Relaxed structures: BaSrMgAs2

Films of BaSrMgAs2 were cut with (010), (100) or (110) faces. Each has the bulk's composition, and bare surfaces. Indices refer to the conventional cell of the ordered crystal (Cmc21). The in-plane lattice was held at the bulk's, and all atoms relaxed.

The (010) surface of BaSrMgAs2 (Cmc21), 17.3 Å film, relaxed in HSE06:
20
Lattice="7.6845 0 0 0 4.5393 0 0 0 28.7144" pbc="T T F"
Ba 0.054 2.27 6.707
As 3.098 2.27 7.143
Mg 2.607 0 8.278
As 7.427 0 8.941
Sr 5.103 2.27 9.431
Sr 1.388 2.27 10.514
As 3.608 0 11.027
Mg 6.332 0 11.588
As 7.02 2.27 12.816
Ba 3.847 2.27 13.568
Ba 0.004 0 15.147
As 3.178 0 15.899
Mg 2.489 2.27 17.127
As 7.45 2.27 17.688
Sr 5.231 0 18.201
Sr 1.261 0 19.283
As 3.584 2.27 19.774
Mg 6.449 2.27 20.436
As 6.94 0 21.571
Ba 3.896 0 22.007

The (010) surface of BaSrMgAs2 (Cmc21), 17.3 Å film, relaxed in PBEsol:
20
Lattice="7.5786 0 0 0 4.5037 0 0 0 28.7144" pbc="T T F"
Ba 0.034 2.252 6.778
As 3.069 2.252 7.185
Mg 2.566 0 8.331
As 7.322 0 8.995
Sr 5.033 2.252 9.475
Sr 1.368 2.252 10.559
As 3.548 0 11.064
Mg 6.252 0 11.627
As 6.942 2.252 12.862
Ba 3.792 2.252 13.571
Ba 0.003 0 15.143
As 3.152 0 15.853
Mg 2.462 2.252 17.087
As 7.337 2.252 17.651
Sr 5.157 0 18.156
Sr 1.244 0 19.24
As 3.533 2.252 19.72
Mg 6.356 2.252 20.384
As 6.858 0 21.529
Ba 3.824 0 21.936

The (010) surface of BaSrMgAs2 (Cmc21), 17.3 Å film, relaxed in r2SCAN:
20
Lattice="7.6675 0 0 0 4.5438 0 0 0 28.7144" pbc="T T F"
Ba 0.032 2.272 6.686
As 3.089 2.272 7.138
Mg 2.603 0 8.257
As 7.416 0 8.936
Sr 5.101 2.272 9.42
Sr 1.392 2.272 10.503
As 3.606 0 11.01
Mg 6.324 0 11.583
As 7.008 2.272 12.807
Ba 3.822 2.272 13.56
Ba 7.656 0 15.154
As 3.174 0 15.908
Mg 2.49 2.272 17.132
As 7.44 2.272 17.704
Sr 5.226 0 18.211
Sr 1.267 0 19.294
As 3.582 2.272 19.778
Mg 6.437 2.272 20.457
As 6.923 0 21.577
Ba 3.866 0 22.028

The (100) surface of BaSrMgAs2 (Cmc21), 9.0 Å film, relaxed in HSE06:
40
Lattice="7.6845 0 0 0 17.5189 0 0 0 19.7556" pbc="T T F"
As 6.909 6.258 6.391
As 3.066 11.261 6.391
Mg 2.36 1.166 6.585
Ba 4.015 5.087 6.631
Sr 1.384 8.355 6.593
Sr 5.226 9.164 6.593
Ba 0.173 12.432 6.631
Mg 6.202 16.353 6.585
As 7.469 1.062 6.709
As 3.627 16.457 6.709
Ba 0.057 3.688 8.488
Ba 3.899 13.83 8.488
As 3.158 2.901 8.68
As 3.593 7.64 8.652
As 7.435 9.878 8.652
As 7 14.618 8.68
Mg 6.353 7.103 8.793
Mg 2.51 10.415 8.793
Sr 5.186 0.705 8.853
Sr 1.343 16.814 8.853
Sr 1.343 8.054 10.902
Sr 5.186 9.465 10.902
Mg 2.51 1.656 10.962
Mg 6.353 15.863 10.962
As 7.435 1.119 11.104
As 7 5.859 11.076
As 3.158 11.66 11.076
As 3.593 16.4 11.104
Ba 3.899 5.071 11.268
Ba 0.057 12.448 11.268
As 3.627 7.697 13.047
As 7.469 9.822 13.047
Ba 0.173 3.673 13.124
Ba 4.015 13.846 13.124
Sr 5.226 0.405 13.163
Mg 6.202 7.594 13.171
Mg 2.36 9.925 13.171
Sr 1.384 17.114 13.163
As 3.066 2.501 13.364
As 6.909 15.018 13.364

The (100) surface of BaSrMgAs2 (Cmc21), 9.0 Å film, relaxed in PBEsol:
40
Lattice="7.5786 0 0 0 17.3474 0 0 0 19.7556" pbc="T T F"
As 6.823 6.183 6.412
As 3.034 11.165 6.412
Mg 2.345 1.194 6.604
Sr 1.374 8.281 6.606
Sr 5.163 9.067 6.606
Mg 6.134 16.153 6.604
As 7.348 1.07 6.743
Ba 3.93 5.06 6.651
Ba 0.141 12.287 6.651
As 3.559 16.277 6.743
Ba 0.043 3.662 8.509
Ba 3.832 13.685 8.509
As 3.13 2.9 8.688
As 3.539 7.566 8.67
As 7.328 9.781 8.67
As 6.92 14.448 8.688
Mg 6.278 7.031 8.806
Mg 2.488 10.316 8.806
Sr 5.116 0.695 8.856
Sr 1.327 16.652 8.856
Mg 2.488 1.642 10.95
Sr 1.327 7.979 10.9
Sr 5.116 9.369 10.9
Mg 6.278 15.705 10.95
As 7.328 1.108 11.086
As 6.92 5.774 11.068
As 3.13 11.573 11.068
As 3.539 16.24 11.086
Ba 3.832 5.011 11.247
Ba 0.043 12.336 11.247
As 3.559 7.604 13.013
As 7.348 9.744 13.013
Sr 5.163 0.393 13.15
Ba 0.141 3.614 13.105
Ba 3.93 13.734 13.105
Sr 1.374 16.954 13.15
Mg 6.134 7.48 13.152
Mg 2.345 9.868 13.152
As 3.034 2.491 13.344
As 6.823 14.856 13.344

The (100) surface of BaSrMgAs2 (Cmc21), 9.0 Å film, relaxed in r2SCAN:
40
Lattice="7.6675 0 0 0 17.5608 0 0 0 19.7556" pbc="T T F"
As 6.899 6.268 6.4
As 3.066 11.293 6.4
Mg 2.357 1.172 6.58
Ba 3.987 5.095 6.615
Sr 1.388 8.373 6.587
Sr 5.222 9.188 6.587
Ba 0.153 12.466 6.615
Mg 6.191 16.389 6.58
As 7.456 1.055 6.71
As 3.623 16.506 6.71
Ba 0.042 3.692 8.488
Ba 3.876 13.868 8.488
As 3.154 2.902 8.681
As 3.592 7.665 8.65
As 7.425 9.895 8.65
As 6.988 14.658 8.681
Mg 6.336 7.118 8.793
Mg 2.502 10.443 8.793
Sr 5.181 0.708 8.855
Sr 1.347 16.853 8.855
Sr 1.347 8.072 10.901
Sr 5.181 9.489 10.901
Mg 2.502 1.662 10.962
Mg 6.336 15.898 10.962
As 7.425 1.115 11.105
As 6.988 5.878 11.074
As 3.154 11.683 11.074
As 3.592 16.446 11.105
Ba 3.876 5.088 11.268
Ba 0.042 12.473 11.268
As 3.623 7.726 13.046
As 7.456 9.835 13.046
Ba 0.153 3.686 13.141
Ba 3.987 13.875 13.141
Sr 5.222 0.407 13.169
Mg 6.191 7.608 13.175
Mg 2.357 9.953 13.175
Sr 1.388 17.153 13.169
As 3.066 2.513 13.355
As 6.899 15.048 13.355

The (110) surface of BaSrMgAs2 (Cmc21), 13.1 Å film, relaxed in HSE06:
30
Lattice="7.6845 0 0 0 9.0487 0 0 0 25.7928" pbc="T T F"
Sr 1.131 8.61 6.635
As 7.068 6.326 7.032
Ba 4.041 5.75 7.315
As 7.55 1.597 8.364
Mg 2.445 2.013 8.505
Mg 6.307 8.172 8.736
As 3.566 8.666 8.66
Ba 0.031 4.663 9.68
As 3.302 3.998 9.921
Sr 5.259 1.682 10.562
Sr 1.273 0.451 10.994
As 6.892 7.411 11.445
Ba 3.808 6.769 11.641
Mg 2.496 3.277 12.431
As 7.477 2.656 12.667
As 3.635 0.773 13.126
Mg 6.338 0.151 13.362
Ba 7.65 5.708 14.152
As 3.05 5.066 14.348
Sr 5.115 2.978 14.799
Sr 1.416 1.747 15.23
As 7.144 8.479 15.872
Ba 3.873 7.815 16.113
As 7.408 3.812 17.133
Mg 2.465 4.305 17.057
Mg 6.287 1.416 17.288
As 3.707 1.832 17.428
Ba 0.199 6.727 18.478
As 3.226 6.151 18.761
Sr 4.974 3.867 19.158

The (110) surface of BaSrMgAs2 (Cmc21), 13.1 Å film, relaxed in PBEsol:
30
Lattice="7.5786 0 0 0 8.9612 0 0 0 25.7928" pbc="T T F"
Sr 1.118 8.525 6.681
As 6.987 6.236 7.082
Ba 3.965 5.693 7.351
As 7.423 1.583 8.399
Mg 2.424 2.011 8.51
As 3.502 8.56 8.716
Mg 6.224 8.065 8.791
Ba 0.025 4.608 9.722
As 3.279 3.985 9.938
Sr 5.182 1.664 10.585
Sr 1.263 0.448 11
As 6.814 7.313 11.46
Ba 3.744 6.711 11.649
Mg 2.47 3.258 12.428
As 7.366 2.636 12.662
As 3.576 0.759 13.131
Mg 6.259 0.138 13.365
Ba 7.534 5.645 14.143
As 3.025 5.044 14.333
Sr 5.052 2.948 14.793
Sr 1.393 1.732 15.207
As 7.068 8.372 15.855
Ba 3.814 7.749 16.071
Mg 2.435 4.292 17.001
As 7.291 3.797 17.077
Mg 6.213 1.384 17.283
As 3.633 1.813 17.394
Ba 0.176 6.664 18.442
As 3.197 6.121 18.711
Sr 4.907 3.832 19.112

The (110) surface of BaSrMgAs2 (Cmc21), 13.1 Å film, relaxed in r2SCAN:
30
Lattice="7.6675 0 0 0 9.0695 0 0 0 25.7928" pbc="T T F"
Sr 1.135 8.634 6.619
As 7.055 6.35 7.038
Ba 4.014 5.76 7.301
As 7.538 1.593 8.364
Mg 2.445 2.02 8.494
Mg 6.29 8.195 8.733
As 3.562 8.693 8.656
Ba 0.013 4.668 9.682
As 3.295 4.002 9.92
Sr 5.254 1.689 10.561
Sr 1.281 0.451 10.99
As 6.88 7.434 11.444
Ba 3.785 6.79 11.636
Mg 2.493 3.286 12.43
As 7.466 2.655 12.667
As 3.633 0.781 13.126
Mg 6.326 0.151 13.362
Ba 7.619 5.716 14.157
As 3.047 5.072 14.349
Sr 5.115 2.985 14.803
Sr 1.42 1.747 15.232
As 7.129 8.504 15.873
Ba 3.847 7.838 16.111
As 7.395 3.813 17.136
Mg 2.457 4.311 17.059
Mg 6.279 1.416 17.299
As 3.704 1.844 17.428
Ba 0.18 6.746 18.492
As 3.221 6.156 18.755
Sr 4.969 3.872 19.174
